Relaxed point defects in In2Sc4O9 (P-3c1)

Each is one defect in a periodic cell, named by the atoms that it adds and removes. Nearby atoms may have rearranged, and its site needn't be the most stable one. Unless it was free, the lattice is the bulk crystal's, which may come from another functional.

O in place of one Sc atom (In16O73Sc31, charge -2, atomic moments summing to 0.9 μB), loosely relaxed in r2SCAN:
120
Lattice="10.7772 0 0 5.3886 9.3333 0 0 0 14.3528" pbc="T T T"
In 8.175 7.796 0.291
In 5.407 3.142 0.362
In 10.763 3.084 0.38
In 13.48 7.779 0.382
O 5.599 8.9 1.116
O 3.55 0.17 1.22
O 8.712 0.21 1.185
O 6.422 1.558 1.232
O 1.223 1.681 1.19
O 3.524 3.011 1.23
O 8.835 2.994 1.219
O 6.245 4.921 1.2
O 11.617 4.861 1.227
O 3.803 6.179 1.229
O 9.159 6.181 1.219
O 6.216 7.596 1.207
O 11.516 7.634 1.219
Sc 5.406 0.036 2.116
Sc 2.693 4.639 2.107
Sc 8.067 4.663 2.119
Sc 2.573 1.49 2.706
Sc 8.201 1.481 2.695
Sc 10.778 6.231 2.729
Sc 5.341 6.273 2.788
O 7.006 0.001 3.611
O 4.562 1.389 3.593
O 7.267 3.266 3.575
O 12.663 3.269 3.608
O 4.314 4.666 3.597
O 9.692 4.695 3.604
O 7.257 6.079 3.593
O 12.647 6.056 3.602
O 9.988 7.92 3.611
O 1.76 0.016 3.766
O 9.882 1.512 3.761
O 4.526 7.778 3.768
Sc 5.389 3.083 4.41
Sc 10.773 3.128 4.484
Sc 8.098 7.768 4.492
Sc 13.448 7.77 4.493
Sc 5.388 9.332 4.854
Sc 5.39 0.008 5.078
Sc 2.695 4.648 5.084
Sc 8.058 4.658 5.076
O 6.175 1.709 5.942
O 3.78 3.126 5.944
O 6.201 4.489 5.94
O 11.526 1.703 5.973
O 9.157 3.21 6.014
O 11.628 4.491 5.985
O 8.842 6.336 5.986
O 14.188 6.324 6.018
O 6.486 7.826 5.976
O 11.843 7.826 5.989
O 8.975 9.119 6.021
O 14.313 9.127 5.975
In 2.671 1.526 6.792
In 8.114 1.545 6.794
In 5.375 6.25 6.796
In 10.77 6.219 6.838
In 5.386 3.107 7.502
In 10.784 3.095 7.537
In 8.062 7.771 7.539
In 13.474 7.785 7.54
O 1.857 0.181 8.436
O 7.245 0.19 8.415
O 4.299 1.516 8.402
O 9.687 1.515 8.438
O 1.932 2.961 8.416
O 7.308 2.959 8.407
O 4.556 4.846 8.405
O 9.953 4.838 8.437
O 6.988 6.169 8.42
O 12.377 6.194 8.434
O 4.618 7.628 8.437
O 9.988 7.614 8.436
Sc 2.698 4.669 9.256
Sc 8.083 4.653 9.265
Sc 5.387 9.33 9.3
Sc 10.771 9.328 9.252
Sc 8.083 1.55 9.896
Sc 2.695 1.558 9.89
Sc 5.387 6.214 9.892
Sc 10.778 6.218 9.91
O 3.511 3.267 10.747
O 11.594 7.931 10.749
O 9.162 9.328 10.742
O 9.166 0.008 10.785
O 0.82 1.388 10.785
O 6.19 1.399 10.751
O 8.886 3.262 10.766
O 6.465 4.662 10.767
O 11.853 4.66 10.759
O 3.501 6.065 10.753
O 8.886 6.057 10.761
O 6.189 7.921 10.781
Sc 5.387 3.101 11.619
Sc 10.779 3.096 11.633
Sc 8.082 7.779 11.593
Sc 13.476 7.784 11.627
Sc 5.389 -0.001 12.238
Sc 13.463 4.665 12.234
Sc 8.092 4.662 12.253
Sc 5.403 9.332 12.338
O 4.619 1.699 13.099
O 9.989 1.709 13.108
O 6.995 3.15 13.111
O 12.381 3.164 13.075
O 4.548 4.464 13.092
O 9.942 4.478 13.12
O 7.316 6.376 13.106
O 12.722 6.363 13.124
O 9.721 7.777 13.072
O 15.081 7.78 13.104
O 12.622 9.137 13.07
O 7.309 9.152 13.09
In 8.054 1.538 14.013
In 2.707 1.597 14.018
In 5.376 6.183 13.958
In 10.805 6.201 14.009

O in place of one Sc atom (In16O73Sc31, charge -4, atomic moments summing to 0.9 μB), loosely relaxed in r2SCAN:
120
Lattice="10.7772 0 0 5.3886 9.3333 0 0 0 14.3528" pbc="T T T"
In 8.068 7.807 0.231
In 5.397 3.147 0.329
In 13.468 7.801 0.338
In 10.778 3.133 0.364
O 3.462 2.985 1.149
O 6.244 4.882 1.147
O 9.162 6.222 1.138
O 3.532 0.193 1.163
O 8.916 0.21 1.184
O 1.079 1.519 1.197
O 6.467 1.536 1.19
O 8.858 2.987 1.21
O 11.624 4.885 1.179
O 3.781 6.194 1.16
O 6.159 7.677 1.155
O 11.534 7.679 1.167
Sc 5.377 0.029 2.073
Sc 2.708 4.665 2.088
Sc 8.11 4.719 2.088
Sc 10.746 0.016 2.156
Sc 2.656 1.603 2.722
Sc 5.395 6.238 2.665
Sc 10.767 6.218 2.71
Sc 8.137 1.573 2.753
O 4.581 1.427 3.549
O 2.09 3.312 3.497
O 4.372 4.71 3.527
O 9.589 4.876 3.51
O 7.233 6.093 3.505
O 4.579 7.865 3.55
O 9.961 7.962 3.544
O 1.631 0.013 3.59
O 6.995 -0.001 3.559
O 9.854 1.168 3.589
O 7.268 3.28 3.559
O 12.666 6.108 3.551
Sc 5.381 3.174 4.413
Sc 8.053 7.728 4.402
Sc 13.525 7.799 4.431
Sc 5.376 0.006 5.03
Sc 8.214 4.606 5.031
Sc 13.294 4.626 5.023
Sc 10.839 0.131 5.154
O 11.624 1.908 5.78
O 6.458 7.674 5.769
O 6.12 1.688 5.937
O 3.787 3.208 5.918
O 6.246 4.46 5.903
O 8.833 6.391 5.945
O 14.2 6.36 5.907
O 11.86 7.871 5.939
O 8.914 9.159 5.93
O 14.326 9.151 5.968
O 9.012 3.202 6.129
O 11.702 4.646 6.16
In 2.717 1.618 6.744
In 5.356 6.184 6.724
In 8.046 1.541 6.833
In 10.731 6.308 6.845
O 1.044 0.362 7.311
In 10.747 3.145 7.352
In 5.372 3.122 7.48
In 7.974 7.848 7.488
In 13.474 7.772 7.495
O 6.941 6.146 8.343
O 7.234 0.18 8.408
O 4.247 1.505 8.372
O 9.66 1.592 8.433
O 1.885 2.898 8.423
O 4.481 4.833 8.363
O 9.943 4.872 8.44
O 4.613 7.612 8.379
O 9.99 7.669 8.404
O 7.224 2.958 8.456
O 12.382 6.252 8.476
Sc 0.071 0.014 9.166
Sc 13.406 4.648 9.224
Sc 8.065 4.677 9.203
Sc 5.379 0.02 9.287
O 7.534 8.931 9.266
Sc 5.335 6.21 9.847
Sc 2.69 1.545 9.914
Sc 8.11 1.582 9.883
Sc 10.753 6.24 9.882
O 9.134 0.017 10.738
O 6.445 4.676 10.728
O 8.841 6.127 10.696
O 14.235 6.058 10.732
O 6.24 1.431 10.767
O 11.554 1.421 10.751
O 3.498 3.281 10.751
O 8.881 3.312 10.752
O 11.83 4.673 10.751
O 11.574 7.95 10.764
O 3.911 0.166 10.88
O 5.977 7.831 10.884
Sc 8.002 7.921 11.346
Sc 5.4 3.117 11.598
Sc 10.749 3.127 11.609
Sc 13.468 7.793 11.588
Sc 10.725 0.01 12.219
Sc 8.065 4.747 12.205
Sc 13.467 4.682 12.222
Sc 5.398 0.015 12.288
O 7.285 6.428 13.031
O 9.674 7.82 13.043
O 7.249 9.208 13
O 4.641 1.742 13.123
O 9.994 1.735 13.102
O 7.007 3.194 13.085
O 12.37 3.171 13.096
O 4.549 4.512 13.07
O 9.922 4.509 13.085
O 12.687 6.384 13.078
O 15.03 7.841 13.113
O 12.664 9.178 13.096
In 5.388 6.259 13.95
In 2.693 1.573 13.974
In 8.078 1.593 14.001
In 10.763 6.252 13.967

O in place of one In atom (In15O73Sc32, charge +1, atomic moments summing to 1.7 μB), loosely relaxed in r2SCAN:
120
Lattice="10.7772 0 0 5.3886 9.3333 0 0 0 14.3528" pbc="T T T"
In 5.409 3.101 0.343
In 8.043 7.806 0.304
In 13.465 7.773 0.341
O 10.751 3.395 0.983
O 3.498 0.201 1.236
O 8.915 0.238 1.238
O 1.298 1.253 1.225
O 6.605 1.562 1.241
O 3.474 2.943 1.242
O 6.233 4.851 1.242
O 3.754 6.159 1.238
O 9.167 6.235 1.249
O 11.537 7.537 1.24
O 6.134 7.609 1.241
O 9.453 3.322 1.25
O 11.363 4.61 1.291
Sc 5.402 0.002 2.051
Sc 2.751 4.609 2.127
Sc 16.124 9.27 2.143
Sc 8.042 4.81 2.169
Sc 5.354 6.217 2.712
Sc 8.048 1.444 2.822
Sc 2.752 1.534 2.803
Sc 10.715 6.297 2.806
O 4.657 1.393 3.545
O 7.333 3.254 3.526
O 12.629 6.019 3.543
O 1.607 0 3.624
O 9.979 1.408 3.554
O 12.645 3.241 3.563
O 4.289 4.634 3.554
O 9.688 4.711 3.628
O 7.252 6.071 3.59
O 15.338 7.921 3.583
O 9.939 7.982 3.572
O 12.38 9.266 3.557
Sc 5.427 3.112 4.447
Sc 10.767 3.11 4.476
Sc 13.462 7.716 4.473
Sc 8.053 7.791 4.49
Sc 10.77 0.002 5.116
Sc 2.681 4.63 5.102
Sc 8.101 4.661 5.128
Sc 10.772 9.328 5.095
O 6.18 1.704 5.899
O 11.539 1.704 5.941
O 3.791 3.113 5.899
O 9.169 3.132 5.939
O 6.216 4.476 5.906
O 11.607 4.471 5.939
O 14.231 6.342 5.916
O 8.849 6.375 5.94
O 6.468 7.815 5.943
O 11.858 7.793 5.914
O 14.279 9.14 5.91
O 8.915 9.151 5.93
In 2.691 1.548 6.839
In 8.077 1.543 6.846
In 5.382 6.213 6.821
In 10.773 6.216 6.838
In 5.38 3.104 7.533
In 13.465 7.774 7.543
In 10.774 3.106 7.561
In 8.081 7.77 7.559
O 1.856 0.183 8.396
O 7.231 0.179 8.387
O 4.302 1.504 8.383
O 9.683 1.503 8.391
O 1.935 2.966 8.382
O 7.306 2.959 8.386
O 4.535 4.85 8.365
O 9.927 4.85 8.386
O 6.984 6.162 8.373
O 12.374 6.179 8.387
O 4.623 7.632 8.369
O 10.016 7.638 8.388
Sc 8.076 4.655 9.275
Sc 13.461 4.667 9.268
Sc 5.39 9.33 9.276
Sc 10.774 9.332 9.271
Sc 2.667 1.574 9.915
Sc 8.102 1.563 9.915
Sc 5.379 6.217 9.881
Sc 10.767 6.196 9.915
O 11.578 1.39 10.747
O 3.551 3.272 10.723
O 6.438 4.658 10.741
O 11.869 4.675 10.738
O 8.849 6.109 10.705
O 14.278 6.087 10.738
O 6.189 7.913 10.735
O 14.521 9.292 10.728
O 3.767 0.022 10.757
O 6.217 1.397 10.776
O 8.865 3.274 10.76
O 11.569 7.918 10.768
Sc 5.393 3.111 11.611
Sc 8.067 7.794 11.591
Sc 13.458 7.772 11.608
Sc 10.777 3.127 11.815
Sc 5.377 0.004 12.234
Sc 10.771 0.002 12.229
Sc 8.079 4.685 12.225
Sc 13.475 4.677 12.224
O 9.988 1.634 13.034
O 12.46 3.186 13.019
O 9.895 4.593 12.996
O 4.648 1.695 13.148
O 4.57 4.464 13.122
O 7.298 6.392 13.113
O 15.051 7.811 13.134
O 9.662 7.855 13.122
O 12.604 9.118 13.142
O 7.252 9.173 13.109
O 7.044 3.16 13.185
O 12.681 6.341 13.173
In 8.151 1.517 13.895
In 2.67 1.641 13.902
In 10.709 6.22 13.917
In 5.378 6.213 13.969

O in place of one In atom (In15O73Sc32, charge -1), loosely relaxed in r2SCAN:
120
Lattice="10.7772 0 0 5.3886 9.3333 0 0 0 14.3528" pbc="T T T"
In 5.387 3.086 0.323
In 8.08 7.844 0.325
In 13.468 7.794 0.333
O 3.668 0.179 1.195
O 8.927 0.232 1.231
O 6.609 1.592 1.242
O 3.473 2.981 1.23
O 6.218 4.835 1.235
O 3.737 6.158 1.229
O 6.15 7.598 1.227
O 1.267 1.27 1.267
O 9.177 3.221 1.264
O 11.304 4.662 1.319
O 9.135 6.257 1.276
O 11.566 7.526 1.26
O 10.658 3.293 1.382
Sc 0.036 0.015 2.072
Sc 5.452 0.006 2.065
Sc 2.674 4.613 2.108
Sc 8.043 4.778 2.144
Sc 2.711 1.492 2.685
Sc 5.346 6.235 2.706
Sc 8.099 1.52 2.784
Sc 10.717 6.273 2.797
O 4.652 1.393 3.549
O 9.973 1.389 3.595
O 1.902 3.24 3.58
O 7.298 3.266 3.57
O 4.278 4.653 3.553
O 9.667 4.723 3.646
O 12.632 6.037 3.569
O 7.232 6.073 3.608
O 15.344 7.915 3.596
O 9.961 7.974 3.594
O 7.014 9.309 3.631
O 12.431 9.316 3.582
Sc 5.394 3.109 4.423
Sc 10.779 3.115 4.397
Sc 13.475 7.742 4.456
Sc 8.067 7.779 4.481
Sc 5.389 0.008 5.074
Sc 10.774 -0.001 5.077
Sc 2.684 4.635 5.079
Sc 8.084 4.655 5.111
O 6.168 1.708 5.915
O 11.546 1.706 5.924
O 3.786 3.125 5.913
O 9.169 3.129 5.926
O 6.206 4.477 5.918
O 11.603 4.477 5.922
O 14.228 6.347 5.927
O 11.86 7.807 5.923
O 8.931 9.143 5.944
O 14.298 9.133 5.935
O 8.846 6.366 5.955
O 6.476 7.822 5.954
In 2.691 1.544 6.819
In 8.078 1.542 6.826
In 5.382 6.219 6.808
In 10.777 6.22 6.827
In 5.379 3.106 7.522
In 10.774 3.102 7.516
In 13.466 7.779 7.536
In 8.085 7.767 7.553
O 1.863 0.185 8.389
O 7.232 0.183 8.394
O 4.302 1.506 8.387
O 9.684 1.506 8.381
O 1.93 2.967 8.375
O 7.306 2.953 8.381
O 9.936 4.845 8.38
O 4.537 4.855 8.366
O 6.985 6.159 8.37
O 12.374 6.185 8.384
O 4.626 7.631 8.369
O 10.017 7.636 8.399
Sc 0.006 0.002 9.26
Sc 5.385 0.001 9.289
Sc 8.083 4.646 9.26
Sc 13.458 4.668 9.261
Sc 2.677 1.571 9.912
Sc 8.103 1.559 9.916
Sc 5.385 6.218 9.878
Sc 10.769 6.199 9.916
O 0.806 1.38 10.726
O 3.555 3.283 10.698
O 8.868 3.272 10.731
O 6.437 4.653 10.729
O 11.875 4.678 10.727
O 8.848 6.098 10.692
O 14.279 6.099 10.732
O 6.213 7.912 10.721
O 14.532 9.278 10.707
O 3.773 0.018 10.76
O 6.211 1.393 10.773
O 11.571 7.924 10.775
Sc 5.386 3.101 11.619
Sc 8.091 7.786 11.611
Sc 13.455 7.781 11.626
Sc 10.78 3.118 11.815
Sc 2.705 4.684 12.222
Sc 8.061 4.677 12.216
Sc 5.397 9.314 12.216
Sc 5.381 0.008 12.289
O 9.985 1.613 12.972
O 12.478 3.178 12.974
O 9.88 4.577 12.956
O 4.588 1.707 13.128
O 4.576 4.484 13.101
O 7.311 6.386 13.111
O 9.7 7.8 13.113
O 15.065 7.8 13.118
O 7.259 9.156 13.091
O 12.634 9.171 13.15
O 7.026 3.147 13.156
O 12.675 6.348 13.16
In 2.579 1.632 13.996
In 8.222 1.6 13.98
In 10.714 6.13 13.99
In 5.394 6.215 13.987

O in place of one In atom (In15O73Sc32, charge -3), loosely relaxed in r2SCAN:
120
Lattice="10.7772 0 0 5.3886 9.3333 0 0 0 14.3528" pbc="T T T"
In 5.42 3.093 0.332
In 8.118 7.807 0.342
In 13.458 7.768 0.343
O 8.376 3.099 0.907
O 3.602 0.18 1.217
O 8.937 0.222 1.171
O 6.455 1.452 1.155
O 3.506 2.976 1.227
O 6.224 4.856 1.245
O 3.797 6.206 1.234
O 6.185 7.636 1.228
O 11.557 7.694 1.22
O 1.216 1.371 1.297
O 11.712 5.032 1.303
O 9.182 6.225 1.258
O 9.501 3.105 1.864
Sc 5.416 0.017 2.102
Sc 10.805 0.053 2.071
Sc 13.448 4.653 2.065
Sc 8.158 4.715 2.151
Sc 8.128 1.642 2.611
Sc 2.691 1.537 2.693
Sc 5.4 6.223 2.713
Sc 10.856 6.242 2.717
O 7.061 0.043 3.597
O 4.613 1.421 3.599
O 1.902 3.268 3.603
O 7.295 3.284 3.609
O 4.341 4.677 3.612
O 7.275 6.08 3.617
O 12.713 6.097 3.632
O 4.605 7.913 3.606
O 9.997 7.961 3.618
O 7.044 9.318 3.634
O 9.974 1.331 3.665
O 9.746 4.823 3.755
Sc 5.409 3.121 4.44
Sc 10.77 3.115 4.384
Sc 13.504 7.816 4.443
Sc 8.119 7.777 4.458
Sc 5.415 0.016 5.059
Sc 2.71 4.675 5.061
Sc 8.104 4.679 5.107
Sc 5.417 9.33 5.07
O 11.565 1.712 5.934
O 9.185 3.144 5.942
O 3.799 3.154 5.949
O 11.885 7.833 5.947
O 6.17 1.71 5.952
O 6.241 4.478 5.962
O 11.637 4.474 5.951
O 8.852 6.379 5.991
O 14.251 6.368 5.96
O 6.506 7.816 5.964
O 8.954 9.15 5.957
O 14.339 9.135 5.973
In 8.096 1.546 6.805
In 2.711 1.553 6.808
In 5.403 6.224 6.805
In 10.798 6.224 6.801
In 5.392 3.105 7.531
In 10.794 3.105 7.51
In 8.099 7.77 7.545
In 13.487 7.772 7.531
O 1.875 0.183 8.39
O 7.25 0.179 8.394
O 4.313 1.501 8.4
O 9.7 1.508 8.385
O 7.322 2.944 8.389
O 1.94 2.954 8.387
O 9.945 4.842 8.382
O 4.552 4.853 8.378
O 6.999 6.162 8.385
O 12.384 6.182 8.388
O 4.643 7.627 8.386
O 10.028 7.627 8.398
Sc 0.017 0.001 9.261
Sc 8.091 4.642 9.262
Sc 13.467 4.662 9.257
Sc 10.79 9.32 9.282
Sc 8.111 1.549 9.903
Sc 2.686 1.559 9.912
Sc 5.398 6.208 9.878
Sc 10.773 6.187 9.908
O 0.817 1.367 10.719
O 3.551 3.275 10.685
O 8.878 3.261 10.725
O 6.447 4.644 10.717
O 11.879 4.666 10.715
O 3.514 6.077 10.718
O 8.852 6.081 10.692
O 6.226 7.904 10.725
O 11.576 7.91 10.746
O 14.542 9.271 10.696
O 6.215 1.373 10.757
O 9.163 9.321 10.754
Sc 5.385 3.08 11.609
Sc 8.097 7.756 11.628
Sc 13.457 7.757 11.609
Sc 10.787 3.107 11.818
Sc 2.717 4.667 12.222
Sc 8.071 4.651 12.23
Sc 5.415 9.3 12.218
Sc 10.738 9.311 12.287
O 9.968 1.594 12.937
O 12.492 3.143 12.947
O 9.9 4.572 12.939
O 6.972 3.1 13.049
O 4.564 1.691 13.092
O 4.584 4.486 13.094
O 7.309 6.366 13.102
O 12.708 6.353 13.102
O 9.717 7.748 13.108
O 15.076 7.795 13.102
O 7.273 9.144 13.098
O 12.624 9.111 13.074
In 8.146 1.5 13.858
In 2.577 1.629 14.043
In 5.403 6.219 14.019
In 10.792 6.061 14.05

O in place of one In atom (In15O73Sc32, charge -5), loosely relaxed in r2SCAN:
120
Lattice="10.7772 0 0 5.3886 9.3333 0 0 0 14.3528" pbc="T T T"
In 5.396 3.048 0.34
In 8.139 7.805 0.349
In 13.419 7.818 0.329
O 9.171 6.184 1.249
O 3.573 0.183 1.271
O 8.931 0.174 1.259
O 1.175 1.385 1.329
O 6.462 1.501 1.293
O 3.487 2.966 1.269
O 6.22 4.816 1.259
O 11.682 4.993 1.282
O 3.787 6.213 1.258
O 6.199 7.611 1.262
O 11.55 7.692 1.286
O 8.778 2.895 1.534
Sc 5.397 0.004 2.126
Sc 10.787 0.024 2.084
Sc 8.129 4.618 2.091
Sc 13.43 4.663 2.061
Sc 2.67 1.519 2.715
Sc 5.395 6.205 2.726
Sc 10.815 6.231 2.664
Sc 8.069 1.54 2.766
O 1.891 3.256 3.627
O 4.323 4.665 3.628
O 9.705 4.693 3.647
O 7.263 6.049 3.639
O 12.675 6.057 3.64
O 4.591 7.891 3.641
O 9.958 7.919 3.637
O 4.575 1.385 3.653
O 9.97 1.352 3.668
O 7.255 3.25 3.691
O 7.025 9.301 3.663
O 12.385 9.283 3.663
Sc 10.767 3.102 4.418
Sc 5.379 3.093 4.473
Sc 8.095 7.745 4.488
Sc 13.479 7.752 4.483
Sc 2.682 4.644 5.075
Sc 8.085 4.646 5.093
Sc 5.402 9.314 5.091
Sc 10.781 9.297 5.097
O 6.156 1.668 5.976
O 11.558 1.686 5.959
O 3.78 3.131 5.965
O 9.179 3.126 5.966
O 6.226 4.446 5.967
O 11.609 4.469 5.968
O 8.864 6.335 5.996
O 14.23 6.338 5.974
O 6.491 7.805 5.975
O 11.873 7.793 5.985
O 8.933 9.107 5.983
O 14.317 9.124 5.981
In 2.71 1.512 6.838
In 8.083 1.53 6.85
In 5.388 6.202 6.805
In 10.788 6.206 6.911
In 5.386 3.075 7.559
In 10.797 3.091 7.552
In 8.101 7.73 7.597
In 13.477 7.765 7.578
O 6.956 6.122 8.319
O 1.882 0.158 8.409
O 7.245 0.168 8.43
O 4.323 1.465 8.41
O 9.696 1.498 8.4
O 1.971 2.93 8.353
O 7.312 2.919 8.401
O 4.577 4.836 8.374
O 12.392 6.178 8.426
O 4.647 7.627 8.379
O 10.032 7.619 8.432
O 9.955 4.808 8.45
Sc 2.707 4.651 9.238
Sc 0.027 0.003 9.286
Sc 8.057 4.647 9.269
Sc 10.784 9.283 9.352
Sc 2.69 1.578 9.946
Sc 5.412 6.206 9.891
Sc 8.111 1.546 9.955
Sc 10.737 6.086 10.131
O 8.625 6.245 10.468
O 12.04 4.49 10.617
O 0.835 1.362 10.729
O 3.618 3.253 10.699
O 8.858 3.277 10.74
O 6.427 4.631 10.727
O 3.529 6.108 10.721
O 6.227 7.905 10.719
O 14.549 9.256 10.685
O 3.789 0.02 10.795
O 6.227 1.374 10.788
O 11.582 7.911 10.818
Sc 8.118 7.787 11.639
Sc 5.428 3.089 11.657
Sc 13.467 7.788 11.669
Sc 10.716 3.224 11.96
O 10.264 5.351 11.977
Sc 2.724 4.682 12.189
Sc 5.434 9.272 12.213
Sc 8.182 4.69 12.252
Sc 10.808 9.325 12.385
O 10.034 1.511 12.936
O 12.456 3.243 13.048
O 6.931 3.121 13.124
O 4.561 4.487 13.125
O 7.325 6.39 13.121
O 12.729 6.364 13.133
O 15.101 7.774 13.117
O 7.265 9.162 13.14
O 12.704 9.241 13.137
O 4.525 1.681 13.153
O 9.725 7.802 13.183
O 9.428 3.906 13.576
In 10.704 5.834 13.953
In 5.408 6.205 14.025
In 2.526 1.652 14.055
In 8.381 1.856 14.089

O in place of one In atom (In15O73Sc32, charge +2, atomic moments summing to 2.5 μB), loosely relaxed in r2SCAN:
120
Lattice="10.7772 0 0 5.3886 9.3333 0 0 0 14.3528" pbc="T T T"
In 8.045 7.791 0.326
In 5.424 3.115 0.364
In 13.469 7.777 0.357
O 10.725 3.406 0.9
O 3.504 0.19 1.241
O 8.924 0.25 1.227
O 1.28 1.285 1.214
O 6.609 1.567 1.244
O 3.465 2.947 1.215
O 9.432 3.307 1.231
O 6.243 4.861 1.243
O 3.757 6.159 1.239
O 9.172 6.218 1.242
O 11.541 7.54 1.242
O 6.133 7.615 1.241
O 11.364 4.591 1.278
Sc 5.407 0.002 2.058
Sc 2.754 4.612 2.136
Sc 16.129 9.282 2.139
Sc 8.048 4.8 2.181
Sc 5.358 6.223 2.717
Sc 2.74 1.531 2.81
Sc 8.051 1.45 2.824
Sc 10.717 6.295 2.807
O 4.651 1.397 3.54
O 7.331 3.256 3.531
O 4.292 4.633 3.548
O 12.631 6.017 3.542
O 1.606 -0.001 3.619
O 9.978 1.407 3.554
O 1.873 3.238 3.566
O 9.689 4.713 3.631
O 7.254 6.073 3.593
O 15.336 7.926 3.582
O 9.939 7.979 3.573
O 12.384 9.266 3.557
Sc 5.425 3.111 4.444
Sc 10.766 3.112 4.467
Sc 13.462 7.715 4.47
Sc 8.053 7.79 4.492
Sc 10.767 0.002 5.113
Sc 2.678 4.627 5.1
Sc 8.097 4.662 5.131
Sc 10.77 9.327 5.093
O 6.174 1.702 5.903
O 11.536 1.705 5.943
O 3.79 3.113 5.905
O 9.17 3.134 5.938
O 6.211 4.478 5.912
O 11.607 4.469 5.945
O 14.227 6.337 5.924
O 8.842 6.376 5.949
O 11.854 7.791 5.918
O 14.278 9.136 5.914
O 8.915 9.152 5.937
O 6.464 7.816 5.951
In 2.684 1.547 6.836
In 8.077 1.544 6.83
In 5.376 6.212 6.823
In 10.767 6.214 6.835
In 5.38 3.102 7.524
In 13.458 7.781 7.536
In 10.768 3.102 7.553
In 8.075 7.768 7.558
O 1.849 0.18 8.401
O 7.225 0.185 8.393
O 4.291 1.52 8.408
O 9.675 1.501 8.387
O 1.931 2.966 8.395
O 7.304 2.96 8.386
O 4.534 4.833 8.404
O 9.93 4.849 8.394
O 6.972 6.165 8.384
O 12.368 6.188 8.392
O 4.608 7.62 8.382
O 10.009 7.635 8.4
Sc 13.432 4.679 9.246
Sc 8.074 4.656 9.259
Sc 10.765 9.332 9.271
Sc 16.152 9.322 9.264
Sc 2.662 1.544 9.903
Sc 8.082 1.557 9.894
Sc 5.39 6.221 9.886
Sc 10.761 6.21 9.913
O 11.568 1.395 10.74
O 8.864 3.274 10.738
O 11.873 4.678 10.736
O 8.854 6.098 10.72
O 6.192 7.925 10.741
O 14.524 9.309 10.735
O 3.767 0.02 10.768
O 6.207 1.401 10.779
O 3.496 3.252 10.809
O 6.445 4.658 10.761
O 14.278 6.087 10.757
O 11.572 7.925 10.776
Sc 5.422 3.108 11.645
Sc 8.07 7.791 11.597
Sc 13.462 7.809 11.615
Sc 10.721 3.118 11.692
Sc 5.385 -0.001 12.239
Sc 8.087 4.693 12.224
Sc 13.519 4.769 12.199
Sc 5.388 9.331 12.236
O 12.524 3.082 12.894
O 9.98 1.659 13.005
O 9.951 4.582 12.963
O 4.57 4.475 13.125
O 7.31 6.385 13.118
O 15.052 7.815 13.135
O 9.66 7.858 13.13
O 12.615 9.118 13.142
O 7.248 9.162 13.112
O 4.677 1.701 13.16
O 7.056 3.164 13.188
O 12.681 6.337 13.186
In 8.152 1.516 13.913
In 10.708 6.232 13.933
In 2.729 1.562 13.955
In 5.383 6.225 13.979

O in place of one In atom (In15O73Sc32, charge -2, atomic moments summing to 0.9 μB), loosely relaxed in r2SCAN:
120
Lattice="10.7772 0 0 5.3886 9.3333 0 0 0 14.3528" pbc="T T T"
In 5.404 3.099 0.316
In 8.116 7.817 0.329
In 13.467 7.762 0.344
O 8.731 3.454 0.503
O 3.617 0.188 1.221
O 8.922 0.232 1.208
O 6.596 1.583 1.237
O 3.503 2.976 1.24
O 3.799 6.194 1.24
O 6.182 7.632 1.232
O 11.57 7.711 1.243
O 1.224 1.384 1.299
O 6.236 4.844 1.256
O 11.678 5.029 1.312
O 9.177 6.25 1.291
O 9.317 3.037 1.664
Sc 5.415 0.037 2.089
Sc 0.037 0.051 2.06
Sc 13.435 4.653 2.073
Sc 8.111 4.76 2.153
Sc 2.702 1.54 2.708
Sc 5.377 6.234 2.723
Sc 10.842 6.257 2.733
Sc 8.087 1.492 2.797
O 4.639 1.421 3.588
O 9.975 1.39 3.631
O 1.909 3.264 3.611
O 7.324 3.262 3.604
O 4.34 4.679 3.618
O 7.269 6.073 3.617
O 12.7 6.076 3.645
O 4.587 7.933 3.607
O 9.991 7.986 3.605
O 7.028 9.324 3.629
O 12.429 9.325 3.624
O 9.727 4.767 3.695
Sc 5.418 3.125 4.441
Sc 10.794 3.134 4.428
Sc 8.112 7.785 4.454
Sc 13.505 7.762 4.485
Sc 5.4 0.005 5.083
Sc 2.721 4.656 5.073
Sc 8.113 4.668 5.112
Sc 5.414 9.331 5.074
O 6.183 1.704 5.941
O 11.562 1.706 5.94
O 3.81 3.135 5.943
O 9.19 3.141 5.953
O 6.247 4.474 5.953
O 11.64 4.473 5.955
O 8.861 6.379 5.968
O 14.249 6.36 5.967
O 6.499 7.815 5.951
O 11.88 7.824 5.961
O 8.941 9.147 5.951
O 14.335 9.138 5.965
In 2.71 1.547 6.817
In 8.099 1.542 6.826
In 5.406 6.215 6.808
In 10.797 6.218 6.819
In 5.396 3.096 7.531
In 10.793 3.099 7.527
In 8.098 7.764 7.543
In 13.485 7.772 7.552
O 1.872 0.177 8.389
O 7.247 0.176 8.4
O 4.311 1.495 8.396
O 9.696 1.502 8.388
O 1.943 2.95 8.382
O 7.321 2.937 8.391
O 4.551 4.845 8.373
O 9.944 4.841 8.38
O 6.998 6.158 8.376
O 12.381 6.179 8.395
O 4.646 7.619 8.378
O 10.023 7.622 8.401
Sc 8.092 4.638 9.253
Sc 2.691 4.656 9.258
Sc 5.402 9.327 9.259
Sc 10.785 9.316 9.284
Sc 8.108 1.543 9.915
Sc 2.684 1.553 9.911
Sc 5.395 6.204 9.876
Sc 10.771 6.183 9.915
O 0.809 1.368 10.719
O 3.547 3.27 10.688
O 8.879 3.261 10.724
O 6.446 4.635 10.715
O 11.871 4.657 10.72
O 3.509 6.076 10.715
O 8.849 6.073 10.695
O 6.224 7.9 10.721
O 14.54 9.26 10.692
O 6.208 1.369 10.759
O 11.572 7.908 10.753
O 9.159 9.32 10.755
Sc 5.38 3.074 11.608
Sc 8.095 7.755 11.627
Sc 13.455 7.754 11.613
Sc 10.787 3.086 11.803
Sc 2.709 4.668 12.217
Sc 8.053 4.651 12.208
Sc 5.408 9.291 12.212
Sc 10.737 9.308 12.282
O 9.954 1.579 12.941
O 12.485 3.149 12.95
O 9.894 4.576 12.947
O 4.58 1.685 13.123
O 6.972 3.097 13.057
O 4.58 4.487 13.095
O 7.307 6.358 13.102
O 12.706 6.353 13.113
O 9.714 7.749 13.116
O 15.071 7.796 13.111
O 7.267 9.142 13.102
O 12.613 9.113 13.097
In 8.141 1.493 13.892
In 2.566 1.636 14.039
In 5.404 6.22 14.013
In 10.791 6.071 14.057
